Relaxed structures: R-3m LiRhO2(10-14) on C2/m Ga2O3(100)

1 cell of LiRhO2(10-14) on 1 of Ga2O3(100), with [1-210] along [010]; the film is strained by +0.2% and −0.4% in the plane and +0.2% along its normal. The learned potential PET-MAD placed the film on the substrate, for up to three pairs of terminations. DFT then relaxed up to 6 Å on each side of the interface, with the rest of the substrate held and the rest of the film rigid, and the same atoms of each slab alone.

The interface (16 Ga, 9 Li, 42 O and 9 Rh atoms), relaxed in r2SCAN+rVV10:
76
Lattice="3.0397 0 0 0 5.807 0 0 0 53.76" pbc="T T F"
O 1.518 1.219 6.55
O 1.52 4.522 6.568
Ga 3.038 5.777 6.827
Ga 1.519 2.866 7.428
O 3.039 2.854 8.489
O 0 5.8 8.718
Ga 1.52 5.769 9.732
Ga 3.038 2.958 10.438
O 1.519 1.573 10.643
O 1.518 4.153 10.573
O 0 0.141 12.55
O 0 2.749 12.462
Ga 1.52 1.353 12.63
Ga 0 4.341 13.437
O 1.52 4.299 14.476
O 1.52 1.485 14.56
Ga 0 1.442 15.599
Ga 1.52 4.431 16.406
O 0 5.643 16.486
O 0 3.035 16.574
O 1.52 4.206 18.403
O 1.52 1.599 18.491
Ga 0 2.811 18.571
Ga 1.52 5.799 19.379
O 0 5.756 20.418
O 0 2.943 20.501
Ga 1.52 2.9 21.54
Ga 0 0.081 22.348
O 1.52 1.293 22.428
O 1.52 4.492 22.516
O 0 5.665 24.341
O 0 3.049 24.42
Ga 1.52 4.257 24.497
Ga 0 1.448 25.317
O 1.52 1.431 26.354
O 1.519 4.378 26.417
Ga 0 4.343 27.442
Ga 1.52 1.526 28.296
O 0 0.137 28.377
O 0 2.773 28.393
O 1.52 1.334 30.264
Rh 0 5.758 30.417
Li 3.038 2.885 30.453
O 1.52 4.393 30.545
O 0 5.619 32.467
Li 1.519 1.297 32.554
O 0 2.834 32.604
Rh 1.52 4.224 32.56
O 1.52 4.025 34.622
O 1.52 1.249 34.704
Rh 0 2.639 34.656
Li 3.037 5.532 34.673
O 0 2.457 36.703
Rh 1.52 1.068 36.755
Li 1.52 3.971 36.756
O 0 5.483 36.804
O 1.52 0.883 38.808
Li 0.001 2.397 38.861
O 1.52 3.909 38.909
Rh 0 5.301 38.86
O 0 5.116 40.912
Li 1.52 0.823 40.965
O 0 2.335 41.013
Rh 1.52 3.727 40.964
O 1.523 3.548 43.021
Li 3.03 5.077 42.992
O 1.523 0.759 43.069
Rh 0.002 2.151 43.057
O 0.003 1.943 45.095
Rh 1.522 0.561 45.157
Li 1.51 3.44 45.213
O 0.004 4.996 45.279
O 1.518 0.433 47.196
Li 0.004 2.042 47.217
O 1.518 3.473 47.214
Rh 3.037 4.816 47.258

The strained slab of R-3m LiRhO2(10-14) alone (9 Li, 18 O and 9 Rh atoms), relaxed in r2SCAN+rVV10:
36
Lattice="3.0397 0 0 0 5.807 0 0 0 30.24" pbc="T T F"
Rh 0.002 0.016 6.694
O 1.522 1.342 6.72
Li 0.003 2.781 6.754
O 1.522 4.385 6.767
Li 1.517 1.365 8.746
O 0.003 5.606 8.662
Rh 1.522 4.242 8.792
O 0.003 2.866 8.877
Rh 0.002 2.656 10.914
O 1.522 4.044 10.88
O 1.522 1.261 10.961
Li 3.039 5.526 10.978
Rh 1.522 1.078 13.016
O 0.002 2.468 12.964
Li 1.523 3.982 13.017
O 0.003 5.494 13.065
O 1.522 0.894 15.069
Li 0.003 2.408 15.122
Rh 0.002 5.311 15.121
O 1.522 3.92 15.17
Li 1.523 0.834 17.226
Rh 1.522 3.737 17.225
O 0.002 5.127 17.173
O 0.003 2.346 17.274
O 1.525 0.769 19.33
Rh 0.004 2.162 19.318
O 1.525 3.558 19.282
Li 3.032 5.088 19.253
Rh 1.524 0.572 21.418
O 0.005 1.954 21.356
Li 1.513 3.451 21.474
O 0.006 5.007 21.54
O 1.521 0.444 23.457
Li 0.006 2.052 23.478
O 1.52 3.484 23.475
Rh 0 4.826 23.519
